Relaxed surfaces of KTaW8S12Se6 (P63/mmc)

Miller indices refer to the conventional cell with roughly a = 9.7 Å, c = 16.3 Å. A slab's termination, or an adsorbate's site, needn't be the most stable one. Unless it was free, the lattice is the bulk crystal's, which may come from another functional.

A (30-32) slab (10 K, 120 S, 60 Se, 10 Ta and 80 W atoms), relaxed in r2SCAN+rVV10 with the first 103 atoms held:
280
Lattice="9.6938 0 0 0 50.2873 0 0 0 27.942" pbc="T T F"
S 1.607 6.282 12.04
S 8.087 6.282 12.04
Se 1.637 22.92 11.978
Se 8.057 22.92 11.978
S 4.847 23.049 12.026
Se 4.847 39.671 12.013
S 1.642 39.815 12.022
S 8.052 39.815 12.022
S 4.847 6.275 12.065
K 4.847 12.091 12.113
K 0 37.234 12.113
S 4.847 1.133 12.2
Se 1.637 1.261 12.249
Se 8.057 1.261 12.249
S 1.607 17.9 12.187
S 4.847 17.906 12.162
S 8.087 17.9 12.187
S 1.642 34.654 12.205
S 8.052 34.654 12.205
Se 4.847 34.798 12.214
S 1.607 9.204 13.075
S 4.847 9.193 13.099
S 8.087 9.204 13.075
S 4.847 25.971 13.062
Se 1.637 26.101 13.105
Se 8.057 26.101 13.105
S 1.642 42.734 13.056
S 8.052 42.734 13.056
Se 4.847 42.852 13.139
W 0 7.433 13.432
W 3.211 7.441 13.411
W 6.483 7.441 13.411
W 1.625 15.824 13.405
Ta 4.847 15.814 13.432
W 8.068 15.824 13.405
W 0 24.195 13.432
W 3.262 24.198 13.426
W 6.432 24.198 13.426
W 1.585 32.575 13.438
W 4.847 32.577 13.432
W 8.109 32.575 13.438
Ta 0 40.958 13.432
W 4.847 49.339 13.432
W 3.222 40.948 13.46
W 6.472 40.948 13.46
W 1.636 49.331 13.454
W 8.058 49.331 13.454
Se 0 13.92 13.725
S 3.205 14.039 13.809
S 6.489 14.039 13.809
Se 3.21 30.671 13.76
Se 6.483 30.671 13.76
S 0 30.801 13.803
S 0 47.579 13.766
S 3.24 47.568 13.79
S 6.454 47.568 13.79
Se 3.21 5.224 14.616
Se 6.483 5.224 14.616
S 0 5.352 14.664
Se 0 21.974 14.65
S 3.205 22.119 14.66
S 6.489 22.119 14.66
S 0 38.866 14.703
S 3.24 38.872 14.678
S 6.454 38.872 14.678
S 0 0.21 14.8
S 3.24 0.203 14.825
S 6.454 0.203 14.825
S 3.205 16.957 14.843
S 6.489 16.957 14.843
K 4.847 19.538 14.751
S 0 33.723 14.838
K 0 44.681 14.751
Se 0 17.101 14.852
Se 3.21 33.852 14.886
Se 6.483 33.852 14.886
S 0 8.274 15.699
Se 3.21 8.405 15.743
Se 6.483 8.405 15.743
S 3.205 25.037 15.693
S 6.489 25.037 15.693
S 0 41.784 15.737
S 3.24 41.794 15.713
S 6.454 41.794 15.713
Se 0 25.155 15.777
W 1.636 40.031 16.048
W 8.058 40.031 16.048
W 3.222 48.415 16.042
W 6.472 48.415 16.042
W 1.585 6.501 16.064
W 4.847 6.499 16.07
W 8.109 6.501 16.064
W 0 14.88 16.07
W 3.262 14.878 16.076
W 6.432 14.878 16.076
W 1.625 23.251 16.098
Ta 4.847 23.261 16.07
W 8.068 23.251 16.098
W 0 31.642 16.07
W 3.211 31.635 16.092
W 6.483 31.635 16.092
W 4.847 40.024 16.07
Ta 0 48.405 16.07
S 4.847 9.576 6.427
Se 4.847 26.441 6.362
S 1.506 43.427 6.631
S 8.188 43.427 6.631
Se 0 50.249 6.571
Se 1.756 10.419 7.112
Se 7.938 10.419 7.112
S 4.847 43.201 7.2
S 1.776 27.29 7.336
S 7.918 27.29 7.336
W 3.61 9.137 8.343
W 6.083 9.137 8.343
W 0 9.421 8.275
Ta 0 26.205 8.312
S 0 33.165 8.309
W 2.858 42.802 8.307
W 6.836 42.802 8.307
W 3.559 26.018 8.404
W 6.135 26.018 8.404
S 3.312 32.864 8.383
S 6.381 32.864 8.383
W 0 42.766 8.402
Ta 4.847 0.414 8.486
W 1.381 0.546 8.502
W 8.313 0.546 8.502
Se 3.211 16.918 8.478
Se 6.483 16.918 8.478
S 3.016 49.101 8.47
S 6.678 49.101 8.47
S 0 16.933 8.621
S 3.29 36.417 8.642
S 6.404 36.417 8.642
K 0 29.917 8.806
W 1.949 34.627 8.934
W 7.745 34.627 8.934
W 4.847 34.565 9.099
S 3.162 1.975 9.172
S 6.532 1.975 9.172
Se 0 7.151 9.209
S 0 24.044 9.282
Se 3.211 40.613 9.256
Se 6.483 40.613 9.256
S 3.205 7.122 9.372
S 6.489 7.122 9.372
S 3.249 23.962 9.36
S 6.444 23.962 9.36
S 0 40.691 9.365
Se 0 2.296 9.586
S 0 35.877 9.565
K 4.847 4.468 9.717
W 1.557 18.328 9.782
W 4.847 18.348 9.767
W 8.137 18.328 9.782
Se 3.203 20.231 9.795
Se 6.491 20.231 9.795
S 0 20.107 9.894
S 3.22 10.171 10.389
S 6.474 10.171 10.389
Se 3.211 43.876 10.434
Se 6.483 43.876 10.434
Se 0 10.349 10.487
S 0 27.003 10.484
S 3.272 26.972 10.486
S 6.422 26.972 10.486
S 0 43.744 10.468
W 0 0.012 10.737
Ta 4.847 8.333 10.839
W 1.611 8.362 10.805
W 8.083 8.362 10.805
W 4.847 25.121 10.84
W 1.629 25.159 10.766
W 8.065 25.159 10.766
W 3.086 33.385 10.849
W 6.608 33.385 10.849
Ta 0 33.492 10.824
W 1.588 41.897 10.801
W 4.847 41.897 10.799
W 8.106 41.897 10.801
W 3.33 50.226 10.769
W 6.364 50.226 10.769
W 0 16.531 11.035
W 3.178 16.569 11.015
W 6.515 16.569 11.015
S 1.623 14.767 11.13
S 4.847 14.846 11.05
S 8.071 14.767 11.13
Se 4.847 31.518 11.116
Se 1.618 48.378 11.115
Se 8.076 48.378 11.115
S 1.558 31.598 11.175
S 8.135 31.598 11.175
S 4.847 48.419 11.206
Se 4.847 46.502 16.371
S 1.651 46.632 16.443
S 8.043 46.632 16.443
Se 1.626 12.995 16.536
Se 8.068 12.995 16.536
S 4.847 13.114 16.459
S 1.6 29.873 16.476
S 4.847 29.899 16.464
S 8.094 29.873 16.476
Se 4.847 4.1 17.216
S 4.847 37.784 17.175
S 1.645 4.335 17.297
S 8.048 4.335 17.297
S 1.609 21.055 17.262
S 8.084 21.055 17.262
Se 1.635 37.743 17.281
Se 8.059 37.743 17.281
S 1.593 32.842 17.431
S 8.101 32.842 17.431
S 4.847 32.855 17.386
S 4.847 16.037 17.461
Se 1.634 16.209 17.487
Se 8.06 16.209 17.487
S 4.847 21.147 17.513
S 1.64 49.57 17.459
S 8.054 49.57 17.459
Se 4.847 49.688 17.507
K 4.847 26.943 17.63
K 0 9.93 18.239
S 1.626 7.243 18.433
S 8.068 7.243 18.433
S 1.613 24.17 18.4
S 8.081 24.17 18.4
S 4.847 40.891 18.401
Se 4.847 7.53 18.501
W 0 22.377 18.475
S 4.847 23.928 18.54
Se 1.67 40.898 18.496
Se 8.023 40.898 18.496
W 3.372 5.542 18.581
W 6.322 5.542 18.581
W 3.002 22.309 18.649
W 6.691 22.309 18.649
W 3.412 39.019 18.573
W 6.282 39.019 18.573
Ta 0 5.423 18.68
W 4.847 13.968 18.716
W 1.746 30.817 18.676
Ta 4.847 30.842 18.744
W 7.948 30.817 18.676
W 0 39.056 18.662
W 1.557 47.488 18.698
W 4.847 47.464 18.702
W 8.137 47.488 18.698
W 1.637 14.101 18.832
W 8.057 14.101 18.832
S 0 45.738 19.062
S 3.252 12.297 19.193
S 6.442 12.297 19.193
S 3.201 29.066 19.188
S 6.493 29.066 19.188
Se 3.212 45.645 19.241
Se 6.482 45.645 19.241
K 0 1.487 19.252
S 0 12.511 19.544
Se 0 29.219 19.657
K 4.847 34.985 19.796
S 3.253 15.173 20.117
S 6.441 15.173 20.117
S 0 15.363 20.083
S 3.204 32.086 20.061
S 6.49 32.086 20.061
S 0 48.632 20.091
Se 3.212 48.561 20.27
Se 6.482 48.561 20.27
Se 0 31.45 20.441
S 0 21.636 20.48
S 3.294 38.116 20.507
S 6.399 38.116 20.507
S 0 4.347 20.603
S 3.207 4.817 20.555
S 6.487 4.817 20.555
Se 3.125 21.514 20.771
Se 6.569 21.514 20.771
Se 0 38.33 20.786

A (30-32) slab (10 K, 120 S, 60 Se, 10 Ta and 80 W atoms), relaxed in r2SCAN+rVV10 with the first 103 atoms held:
280
Lattice="9.6938 0 0 0 50.2873 0 0 0 27.942" pbc="T T F"
S 1.607 6.282 12.04
S 8.087 6.282 12.04
Se 1.637 22.92 11.978
Se 8.057 22.92 11.978
S 4.847 23.049 12.026
Se 4.847 39.671 12.013
S 1.642 39.815 12.022
S 8.052 39.815 12.022
S 4.847 6.275 12.065
K 4.847 12.091 12.113
K 0 37.234 12.113
S 4.847 1.133 12.2
Se 1.637 1.261 12.249
Se 8.057 1.261 12.249
S 1.607 17.9 12.187
S 4.847 17.906 12.162
S 8.087 17.9 12.187
S 1.642 34.654 12.205
S 8.052 34.654 12.205
Se 4.847 34.798 12.214
S 1.607 9.204 13.075
S 4.847 9.193 13.099
S 8.087 9.204 13.075
S 4.847 25.971 13.062
Se 1.637 26.101 13.105
Se 8.057 26.101 13.105
S 1.642 42.734 13.056
S 8.052 42.734 13.056
Se 4.847 42.852 13.139
W 0 7.433 13.432
W 3.211 7.441 13.411
W 6.483 7.441 13.411
W 1.625 15.824 13.405
Ta 4.847 15.814 13.432
W 8.068 15.824 13.405
W 0 24.195 13.432
W 3.262 24.198 13.426
W 6.432 24.198 13.426
W 1.585 32.575 13.438
W 4.847 32.577 13.432
W 8.109 32.575 13.438
Ta 0 40.958 13.432
W 4.847 49.339 13.432
W 3.222 40.948 13.46
W 6.472 40.948 13.46
W 1.636 49.331 13.454
W 8.058 49.331 13.454
Se 0 13.92 13.725
S 3.205 14.039 13.809
S 6.489 14.039 13.809
Se 3.21 30.671 13.76
Se 6.483 30.671 13.76
S 0 30.801 13.803
S 0 47.579 13.766
S 3.24 47.568 13.79
S 6.454 47.568 13.79
Se 3.21 5.224 14.616
Se 6.483 5.224 14.616
S 0 5.352 14.664
Se 0 21.974 14.65
S 3.205 22.119 14.66
S 6.489 22.119 14.66
S 0 38.866 14.703
S 3.24 38.872 14.678
S 6.454 38.872 14.678
S 0 0.21 14.8
S 3.24 0.203 14.825
S 6.454 0.203 14.825
S 3.205 16.957 14.843
S 6.489 16.957 14.843
K 4.847 19.538 14.751
S 0 33.723 14.838
K 0 44.681 14.751
Se 0 17.101 14.852
Se 3.21 33.852 14.886
Se 6.483 33.852 14.886
S 0 8.274 15.699
Se 3.21 8.405 15.743
Se 6.483 8.405 15.743
S 3.205 25.037 15.693
S 6.489 25.037 15.693
S 0 41.784 15.737
S 3.24 41.794 15.713
S 6.454 41.794 15.713
Se 0 25.155 15.777
W 1.636 40.031 16.048
W 8.058 40.031 16.048
W 3.222 48.415 16.042
W 6.472 48.415 16.042
W 1.585 6.501 16.064
W 4.847 6.499 16.07
W 8.109 6.501 16.064
W 0 14.88 16.07
W 3.262 14.878 16.076
W 6.432 14.878 16.076
W 1.625 23.251 16.098
Ta 4.847 23.261 16.07
W 8.068 23.251 16.098
W 0 31.642 16.07
W 3.211 31.635 16.092
W 6.483 31.635 16.092
W 4.847 40.024 16.07
Ta 0 48.405 16.07
S 4.847 9.561 6.428
Se 4.847 26.413 6.353
S 1.512 43.419 6.618
S 8.182 43.419 6.618
Se 0 50.232 6.571
Se 1.755 10.427 7.125
Se 7.939 10.427 7.125
S 4.847 43.196 7.206
S 1.781 27.281 7.326
S 7.913 27.281 7.326
S 3.284 36.313 8.207
S 6.41 36.313 8.207
W 3.604 9.133 8.342
W 6.089 9.133 8.342
W 0 9.419 8.286
Ta 0 26.206 8.304
S 0 33.159 8.298
W 2.846 42.8 8.305
W 6.848 42.8 8.305
W 3.561 26.016 8.403
W 6.132 26.016 8.403
S 3.291 32.796 8.368
S 6.403 32.796 8.368
W 0 42.765 8.399
Ta 4.847 0.4 8.452
W 1.379 0.532 8.505
W 8.315 0.532 8.505
Se 3.213 16.902 8.475
Se 6.481 16.902 8.475
S 3.021 49.089 8.47
S 6.673 49.089 8.47
S 0 16.93 8.625
K 0 29.917 8.822
W 4.847 34.548 8.821
W 1.949 34.614 8.87
W 7.744 34.614 8.87
S 3.172 1.954 9.181
S 6.522 1.954 9.181
Se 0 7.148 9.211
S 0 24.047 9.279
Se 3.212 40.609 9.252
Se 6.482 40.609 9.252
S 3.202 7.119 9.374
S 6.492 7.119 9.374
S 3.25 23.962 9.36
S 6.444 23.962 9.36
S 0 40.692 9.371
S 0 35.865 9.453
Se 0 2.301 9.579
K 4.847 4.455 9.724
W 1.567 18.323 9.78
W 4.847 18.337 9.76
W 8.127 18.323 9.78
Se 3.205 20.229 9.777
Se 6.489 20.229 9.777
S 0 20.094 9.931
S 3.22 10.17 10.387
S 6.474 10.17 10.387
Se 3.212 43.879 10.431
Se 6.482 43.879 10.431
Se 0 10.353 10.493
S 0 27.003 10.479
S 3.272 26.971 10.486
S 6.422 26.971 10.486
S 0 43.738 10.47
W 0 0.015 10.738
Ta 4.847 8.333 10.837
W 1.61 8.361 10.805
W 8.084 8.361 10.805
W 4.847 25.12 10.841
W 1.628 25.16 10.766
W 8.066 25.16 10.766
W 3.234 33.426 10.816
W 6.46 33.426 10.816
Ta 0 33.533 10.817
W 1.593 41.896 10.801
W 4.847 41.897 10.797
W 8.1 41.896 10.801
W 3.342 50.221 10.766
W 6.352 50.221 10.766
W 0 16.532 11.036
W 3.186 16.567 11.014
W 6.507 16.567 11.014
S 1.624 14.769 11.126
S 4.847 14.84 11.05
S 8.07 14.769 11.126
Se 4.847 31.496 11.107
Se 1.617 48.381 11.114
Se 8.076 48.381 11.114
S 1.589 31.685 11.156
S 8.104 31.685 11.156
S 4.847 48.412 11.207
Se 4.847 46.501 16.375
S 1.651 46.632 16.44
S 8.042 46.632 16.44
Se 1.625 12.992 16.531
Se 8.069 12.992 16.531
S 4.847 13.114 16.458
S 1.599 29.874 16.48
S 4.847 29.899 16.465
S 8.094 29.874 16.48
Se 4.847 4.1 17.216
S 4.847 37.787 17.179
S 1.646 4.335 17.296
S 8.048 4.335 17.296
S 1.61 21.055 17.262
S 8.083 21.055 17.262
Se 1.633 37.742 17.28
Se 8.06 37.742 17.28
S 1.593 32.843 17.43
S 8.101 32.843 17.43
S 4.847 32.857 17.384
S 4.847 16.041 17.456
Se 1.634 16.209 17.488
Se 8.06 16.209 17.488
S 4.847 21.146 17.512
S 1.64 49.571 17.458
S 8.054 49.571 17.458
Se 4.847 49.689 17.507
K 4.847 26.943 17.633
K 0 9.934 18.233
S 1.626 7.243 18.433
S 8.068 7.243 18.433
S 1.614 24.17 18.4
S 8.08 24.17 18.4
S 4.847 40.887 18.399
Se 4.847 7.53 18.501
W 0 22.378 18.473
S 4.847 23.929 18.539
Se 1.67 40.901 18.494
Se 8.024 40.901 18.494
W 3.372 5.542 18.581
W 6.321 5.542 18.581
W 3.004 22.309 18.648
W 6.69 22.309 18.648
W 3.405 39.019 18.574
W 6.289 39.019 18.574
Ta 0 5.423 18.679
W 4.847 13.975 18.714
W 1.747 30.821 18.679
Ta 4.847 30.845 18.744
W 7.947 30.821 18.679
W 0 39.057 18.664
W 1.555 47.487 18.697
W 4.847 47.466 18.706
W 8.139 47.487 18.697
W 1.638 14.096 18.828
W 8.056 14.096 18.828
S 0 45.736 19.059
S 3.252 12.297 19.187
S 6.442 12.297 19.187
S 3.201 29.069 19.191
S 6.493 29.069 19.191
Se 3.207 45.648 19.238
Se 6.487 45.648 19.238
K 0 1.481 19.25
S 0 12.511 19.547
Se 0 29.225 19.666
K 4.847 35.031 19.762
S 3.255 15.173 20.114
S 6.439 15.173 20.114
S 0 15.361 20.075
S 3.205 32.094 20.057
S 6.489 32.094 20.057
S 0 48.632 20.09
Se 3.208 48.562 20.268
Se 6.485 48.562 20.268
Se 0 31.458 20.442
S 0 21.637 20.479
S 3.288 38.116 20.509
S 6.406 38.116 20.509
S 0 4.347 20.602
S 3.207 4.814 20.554
S 6.486 4.814 20.554
Se 3.12 21.515 20.771
Se 6.574 21.515 20.771
Se 0 38.339 20.791
